Relaxed structures from a DFT study of an O vacancy near the interface of amorphous HfO2 on amorphous InGaZnO4

They can include metastable forms and reference structures, such as a clean host or a free molecule. Learned potentials proposed many of the starting structures, and made any amorphous part.

A reaction's end (Ga20H2Hf40In20O159Zn20, charge +2), relaxed in HSE06:
261
Lattice="11 0 0 0 11 0 0 0 26.3517" pbc="T T T"
O 7.911 1.297 0.045
Zn 6.364 4.792 0.11
O 6.048 8.425 0.12
In 1.761 9.321 0.269
O 5.205 0.084 0.443
O 4.4 5.585 0.441
O 3.448 8.221 0.648
Ga 0.757 4.343 0.693
O 10.276 5.57 0.79
Zn 5.228 2.002 1.028
In 9.669 2.034 1.014
O 0.248 7.918 1.159
O 7.695 9.877 1.454
Zn 6.983 7.47 1.574
O 7.18 5.389 1.72
In 4.875 9.551 1.799
In 1.874 1.025 1.94
O 0.674 2.799 1.918
O 1.808 5.349 1.939
In 9.698 9.529 1.916
O 0.751 10.264 1.86
Zn 7.285 0.636 2.109
O 3.615 2.156 2.17
Ga 8.999 5.504 2.236
In 3.666 6.568 2.19
O 8.772 7.462 2.31
O 6.565 2.405 2.41
Ga 0.709 6.768 2.542
O 9.278 0.812 2.711
O 9.229 3.652 2.67
O 5.365 7.729 2.765
O 3.225 10.444 2.772
Zn 2.977 3.79 2.888
Zn 6.247 4.186 3.08
O 2.05 7.826 3.119
O 5.862 10.818 3.388
O 4.504 4.896 3.471
O 10.464 5.916 3.606
Ga 1.686 9.616 3.582
Zn 4.258 0.93 3.693
In 0.1 3.829 3.795
O 10.308 9.257 3.944
Zn 8.22 2.446 3.959
O 1.229 0.599 4.091
O 1.988 4.023 4.543
O 7.658 5.979 4.537
In 9.097 7.589 4.543
In 10.209 0.319 4.645
In 5.778 7.193 4.756
Ga 6.833 10.377 4.863
O 6.775 3.306 5.029
O 3.677 6.841 4.957
O 7.276 8.646 4.97
O 8.178 0.667 5.247
O 10.195 2.623 5.194
O 3.749 1.707 5.37
O 2.117 9.455 5.414
In 3.612 4.852 5.56
Ga 7.256 4.835 5.93
In 2.042 0.609 6.1
Zn 5.423 2.154 6.09
Ga 3.011 8.031 6.142
O 5.97 0.087 6.333
O 5.632 5.628 6.31
O 9.909 7.48 6.471
O 10.988 10.711 6.512
O 4.763 8.473 6.723
Zn 0.376 8.765 6.81
Ga 10.632 3.035 6.954
Ga 7.735 0.96 7.113
O 0.071 4.752 7.419
O 8.33 4.882 7.418
O 1.812 7.423 7.369
Ga 4.879 10.138 7.489
O 1.004 1.908 7.589
O 3.283 4.509 7.565
Ga 9.762 6.077 7.604
O 6.481 2.248 7.701
Zn 5.544 6.967 7.748
O 3.138 10.703 7.71
O 9.197 2.151 7.775
Zn 1.735 5.608 8.108
O 8.462 10.568 8.064
In 10.393 0.366 8.448
O 7.178 7.283 8.706
O 0.589 9.516 8.846
In 7.8 3.449 8.946
O 5.759 10.414 9.044
Zn 2.02 2.252 9.166
Ga 4.194 4.529 9.267
O 4.501 6.424 9.272
O 10.247 6.652 9.341
In 7.556 9.191 9.283
Ga 2.367 9.991 9.266
Zn 5.494 1.389 9.466
O 3.928 2.681 9.543
O 6.101 4.475 10.016
O 3.632 8.897 10.002
O 2.383 5.397 10.112
Ga 10.89 8.315 10.082
O 2.139 0.465 10.279
O 7.172 1.951 10.293
O 10.086 0.898 10.401
O 8.993 3.958 10.627
In 6.321 6.595 10.557
Ga 3.149 7.134 10.554
O 9.269 9.008 10.607
Ga 9.607 5.684 10.797
O 1.352 2.748 10.95
O 1.387 7.898 11.079
O 6.474 8.777 11.097
Ga 4.903 9.838 11.108
O 5.02 0.664 11.302
In 8.327 0.684 11.386
Zn 0.638 0.614 11.563
In 3.372 1.843 11.573
Ga 1.69 4.404 11.634
O 8.161 6.432 11.625
Zn 6.777 3.371 11.705
O 10.981 5.203 11.918
O 4.541 6.732 11.88
O 3.48 3.917 12.146
In 9.851 3.254 12.495
In 8.572 8.45 12.545
O 0.293 9.962 12.583
O 4.216 9.41 12.782
O 7.926 2.183 12.906
Ga 4.454 5.218 12.889
Ga 1.041 8.331 12.961
O 8.119 10.52 13.034
O 10.766 1.575 13.205
O 6.183 4.539 13.175
O 2.643 1.029 13.332
O 10.378 7.488 13.355
O 1.995 6.708 13.457
Zn 5.512 8.249 13.47
O 1.158 3.925 13.598
Zn 7.754 5.819 13.73
O 7.22 7.648 13.841
Zn 10.248 10.731 13.948
O 9.372 4.62 14.018
Hf 0.215 5.736 14.129
Zn 3.268 10.33 14.142
Hf 1.425 2.13 14.461
Hf 7.435 0.996 14.641
O 4.244 5.517 14.716
O 1.843 8.863 14.753
O 5.668 2.281 15.086
Hf 2.982 7.139 15.259
O 4.705 8.212 15.311
Hf 5.673 4.258 15.391
O 8.967 10.912 15.417
O 0.662 0.325 15.538
O 8.449 2.383 15.739
O 7.333 5.242 15.728
O 6.089 10.859 15.724
O 2.875 2.618 15.85
O 1.637 5.671 15.829
O 10.197 6.031 15.924
O 0.117 2.803 15.953
O 3.366 10.735 16.063
Hf 9.179 4.296 16.217
Hf 4.525 1.279 16.515
Hf 10.013 1.178 16.589
Hf 5.811 9.067 16.746
Hf 1.317 9.736 16.691
O 7.507 8.119 16.915
O 2.401 7.856 17.139
O 10.809 8.282 17.136
O 5.382 4.306 17.333
Hf 0.599 6.421 17.434
Hf 1.752 3.352 17.471
O 10.871 4.346 17.664
O 5.085 7.432 17.9
O 10.439 10.619 17.862
O 5.853 1.486 18.047
O 8.304 4.642 18.006
Hf 6.725 6.125 18.109
Hf 9.038 8.795 18.105
O 9.347 2.029 18.323
O 3.479 2.285 18.252
O 2.244 10.25 18.351
O 2.098 5.151 18.547
O 5.088 9.938 18.523
O 7.961 10.435 18.603
O 1.05 1.962 18.657
Hf 3.531 8.505 18.987
Hf 5.223 3.238 19.13
O 8.119 7.205 19.15
Hf 9.8 3.847 19.326
O 10.591 6.11 19.327
Hf 9.61 0.481 19.639
Hf 2.574 0.849 19.631
Hf 6.286 0.251 19.733
O 5.824 5.321 19.676
O 1.661 7.767 19.694
O 9.968 8.842 19.991
O 6.844 2.564 20.173
O 4.565 1.286 20.372
Hf 1.374 5.751 20.36
O 0.444 0.187 20.629
O 4.255 7.617 20.648
O 2.963 9.933 20.615
O 0.45 4.001 20.713
O 8.681 4.853 20.653
O 9.631 2.261 20.809
O 4.143 3.839 20.756
Hf 9.258 6.814 20.843
O 8.077 0.197 20.952
Hf 0.797 9.127 21.013
O 2.283 1.958 21.357
O 5.963 9.933 21.449
Hf 4.667 5.723 21.527
Hf 7.539 3.551 21.746
Hf 0.395 2.182 21.802
O 0.158 7.012 21.764
O 7.865 7.848 21.853
O 2.549 5.943 21.973
Hf 4.172 9.232 22.218
Hf 4.115 2.332 22.278
O 6.489 5.214 22.256
Hf 7.877 9.799 22.399
O 2.058 8.699 22.602
O 10.043 9.535 22.587
O 4.008 0.24 22.851
O 6.134 2.444 22.862
O 8.889 5.689 23.059
O 5.058 7.384 23.071
O 4.121 4.28 23.169
O 8.638 2.917 23.397
Hf 1.539 6.97 23.411
O 0.575 0.823 23.457
O 0.439 3.373 23.463
Hf 7.17 6.751 23.515
O 8.489 0.077 24.062
O 7.184 8.784 24.112
Hf 9.853 4.373 24.218
O 3.258 2.153 24.33
Hf 10.383 10.399 24.369
O 3.971 9.264 24.495
O 6.115 0.358 24.563
Hf 7.189 2.038 24.607
O 0.085 6.047 24.593
O 2.955 6.304 24.708
Hf 4.104 0.236 24.86
O 5.896 5.874 24.889
O 0.653 8.644 24.925
Hf 1.175 2.01 25.012
Hf 3.853 4.329 25.093
Hf 4.578 7.433 25.285
H 8.101 4.112 25.477
O 8.337 6.679 25.466
O 5.561 3.085 25.727
H 8.234 5.756 25.753
Hf 7.282 10.039 25.762
O 10.566 3.29 25.881
O 2.096 3.726 25.927
Hf 10.24 7.345 25.898
O 9.322 9.246 25.885
O 10.825 0.753 25.954
O 2.381 0.378 26.102

A reaction's end (Ga20H2Hf40In20O159Zn20, charge +2), relaxed in HSE06:
261
Lattice="11 0 0 0 11 0 0 0 26.3517" pbc="T T T"
O 7.879 1.229 0.044
H 8.273 4.053 0
O 6.051 8.406 0.14
Zn 6.292 5.008 0.209
H 7.84 3.518 0.306
In 1.715 9.28 0.261
O 5.136 0.11 0.445
O 4.376 5.578 0.446
O 3.439 8.222 0.628
Ga 0.748 4.321 0.703
O 10.35 5.608 0.937
Zn 5.218 2.025 1.023
In 9.685 1.994 1.001
O 0.195 7.941 1.118
O 7.693 9.843 1.469
Zn 6.977 7.563 1.693
O 7.145 5.455 1.832
In 4.812 9.565 1.786
O 0.724 10.274 1.843
In 1.873 1.008 1.934
O 0.651 2.77 1.906
O 1.821 5.317 1.949
In 9.704 9.509 1.919
Zn 7.268 0.628 2.083
O 3.607 2.151 2.171
In 3.628 6.585 2.208
Ga 8.973 5.515 2.313
O 8.784 7.479 2.343
O 6.588 2.431 2.371
Ga 0.643 6.726 2.463
O 9.254 0.808 2.704
O 9.222 3.661 2.701
O 5.321 7.765 2.791
O 3.184 10.428 2.797
Zn 2.961 3.785 2.89
Zn 6.216 4.176 3.111
O 1.981 7.805 3.075
O 5.846 10.838 3.367
O 4.479 4.897 3.475
Ga 1.614 9.587 3.585
Zn 4.225 0.916 3.702
O 10.456 5.927 3.656
In 0.092 3.834 3.805
Zn 8.2 2.447 3.944
O 10.346 9.27 3.953
O 1.215 0.601 4.091
In 10.201 0.343 4.646
O 1.979 3.996 4.555
O 7.671 6.01 4.574
In 9.122 7.606 4.577
In 5.773 7.216 4.775
Ga 6.823 10.397 4.84
O 3.659 6.848 4.942
O 7.285 8.67 4.94
O 6.759 3.319 5.026
O 8.167 0.684 5.238
O 10.197 2.619 5.205
O 3.74 1.696 5.379
O 2.08 9.435 5.415
In 3.596 4.86 5.555
Ga 7.25 4.845 5.937
In 2.026 0.605 6.096
Zn 5.41 2.157 6.096
Ga 3.002 8.029 6.14
O 5.965 0.09 6.321
O 5.622 5.639 6.306
O 9.91 7.5 6.505
O 10.975 10.723 6.516
O 4.765 8.472 6.702
Zn 0.386 8.777 6.818
Ga 10.634 3.036 6.96
Ga 7.733 0.964 7.109
O 0.069 4.754 7.425
O 8.325 4.884 7.426
O 1.823 7.424 7.387
Ga 4.877 10.138 7.475
O 1.002 1.908 7.598
O 3.285 4.508 7.562
Ga 9.76 6.078 7.614
O 6.479 2.249 7.699
O 3.131 10.687 7.698
O 9.194 2.154 7.779
Zn 5.538 6.97 7.751
Zn 1.737 5.605 8.112
O 8.459 10.572 8.062
In 10.388 0.371 8.454
O 7.176 7.287 8.703
O 0.587 9.52 8.847
In 7.8 3.446 8.95
O 5.756 10.412 9.03
Zn 2.025 2.248 9.167
Ga 4.199 4.525 9.264
O 4.502 6.422 9.271
O 10.248 6.651 9.349
In 7.555 9.195 9.28
Ga 2.369 9.985 9.264
Zn 5.498 1.383 9.465
O 3.932 2.677 9.541
O 6.105 4.474 10.011
O 3.636 8.893 9.999
O 2.388 5.393 10.112
Ga 10.891 8.316 10.082
O 2.146 0.46 10.279
O 7.175 1.946 10.3
O 10.085 0.9 10.409
O 8.996 3.955 10.631
In 6.325 6.593 10.555
Ga 3.152 7.131 10.553
O 9.27 9.013 10.607
Ga 9.613 5.68 10.803
O 1.356 2.742 10.953
O 1.391 7.902 11.076
O 6.477 8.78 11.094
Ga 4.902 9.832 11.108
O 5.024 0.657 11.3
In 8.328 0.678 11.398
Zn 0.643 0.608 11.564
In 3.379 1.837 11.573
Ga 1.7 4.398 11.632
O 8.165 6.431 11.624
Zn 6.783 3.362 11.71
O 10.993 5.197 11.914
O 4.546 6.729 11.877
O 3.489 3.912 12.14
In 9.865 3.245 12.488
In 8.585 8.45 12.548
O 0.296 9.962 12.59
O 4.218 9.402 12.781
O 7.938 2.179 12.918
Ga 4.461 5.214 12.885
Ga 1.05 8.333 12.958
O 8.137 10.518 13.052
O 10.78 1.573 13.21
O 6.186 4.532 13.167
O 2.654 1.025 13.334
O 10.389 7.484 13.343
O 2.006 6.709 13.451
Zn 5.521 8.248 13.468
O 1.175 3.923 13.598
Zn 7.756 5.813 13.712
O 7.228 7.647 13.837
O 9.389 4.618 14.004
Zn 10.26 10.734 13.963
Hf 0.23 5.736 14.12
Zn 3.279 10.327 14.144
Hf 1.436 2.128 14.462
Hf 7.456 1 14.661
O 4.253 5.516 14.712
O 1.851 8.862 14.751
O 5.688 2.284 15.098
Hf 2.993 7.138 15.255
O 4.716 8.21 15.309
Hf 5.679 4.261 15.398
O 8.99 10.921 15.441
O 0.67 0.324 15.553
O 7.346 5.233 15.689
O 6.104 10.86 15.728
O 8.471 2.381 15.769
O 2.893 2.619 15.847
O 1.652 5.669 15.829
O 10.215 6.042 15.911
O 0.136 2.8 15.956
O 3.379 10.732 16.063
Hf 9.19 4.308 16.193
Hf 4.536 1.277 16.517
Hf 10.034 1.183 16.623
Hf 5.823 9.066 16.745
Hf 1.328 9.729 16.689
O 7.52 8.126 16.916
O 2.415 7.855 17.132
O 10.819 8.284 17.143
O 5.406 4.318 17.345
Hf 0.61 6.421 17.432
Hf 1.761 3.357 17.462
O 10.875 4.352 17.654
O 5.098 7.432 17.901
O 10.433 10.62 17.89
O 8.311 4.653 17.967
O 5.857 1.485 18.051
Hf 6.737 6.131 18.137
Hf 9.047 8.799 18.113
O 3.488 2.294 18.254
O 2.245 10.25 18.349
O 9.359 2.021 18.381
O 2.11 5.149 18.542
O 5.097 9.938 18.521
O 1.056 1.959 18.635
O 7.962 10.436 18.625
Hf 3.548 8.501 18.983
Hf 5.229 3.238 19.137
O 8.13 7.212 19.156
Hf 9.796 3.857 19.316
O 10.605 6.101 19.335
Hf 2.574 0.852 19.625
Hf 6.287 0.255 19.741
Hf 9.596 0.464 19.676
O 5.828 5.333 19.701
O 1.677 7.757 19.674
O 9.982 8.854 19.994
O 6.839 2.535 20.177
O 4.554 1.271 20.368
Hf 1.403 5.747 20.359
O 0.438 0.207 20.637
O 8.594 4.829 20.552
O 4.266 7.613 20.648
O 2.968 9.926 20.601
O 0.445 4.001 20.697
O 4.168 3.833 20.772
O 9.562 2.302 20.923
Hf 9.28 6.778 20.851
O 8.072 0.179 20.981
Hf 0.815 9.119 20.99
O 2.286 1.97 21.349
O 5.963 9.921 21.456
Hf 4.721 5.721 21.554
Hf 7.6 3.489 21.749
Hf 0.399 2.196 21.805
O 0.22 7.042 21.75
O 7.866 7.814 21.853
O 2.589 5.933 21.967
Hf 4.179 9.216 22.206
Hf 4.121 2.311 22.272
O 6.555 5.154 22.298
Hf 7.858 9.753 22.407
O 2.074 8.729 22.593
O 10.024 9.532 22.58
O 3.975 0.228 22.848
O 6.152 2.329 22.807
O 9.086 5.715 22.769
O 5.085 7.359 23.065
O 4.172 4.256 23.183
O 0.554 0.826 23.448
Hf 1.599 6.994 23.398
O 0.416 3.389 23.456
Hf 7.308 6.654 23.534
O 8.468 3.141 23.677
O 8.461 0.054 24.058
Hf 9.884 4.566 24.186
O 7.254 8.674 24.151
O 3.252 2.15 24.34
Hf 10.377 10.374 24.351
O 6.069 0.226 24.546
O 3.955 9.232 24.47
Hf 7.088 1.927 24.602
O 0.228 6.06 24.632
O 3.006 6.283 24.687
Hf 4.045 0.2 24.859
O 5.959 5.903 24.907
O 0.613 8.642 24.898
Hf 1.125 2.036 24.996
Hf 3.852 4.303 25.095
O 8.624 6.111 25.198
Hf 4.61 7.431 25.247
O 5.622 3.111 25.715
Hf 7.292 9.975 25.768
O 10.778 0.775 25.926
O 10.501 3.359 25.875
O 2.081 3.713 25.922
Hf 10.164 7.267 25.868
O 9.285 9.178 25.867
O 2.328 0.351 26.084
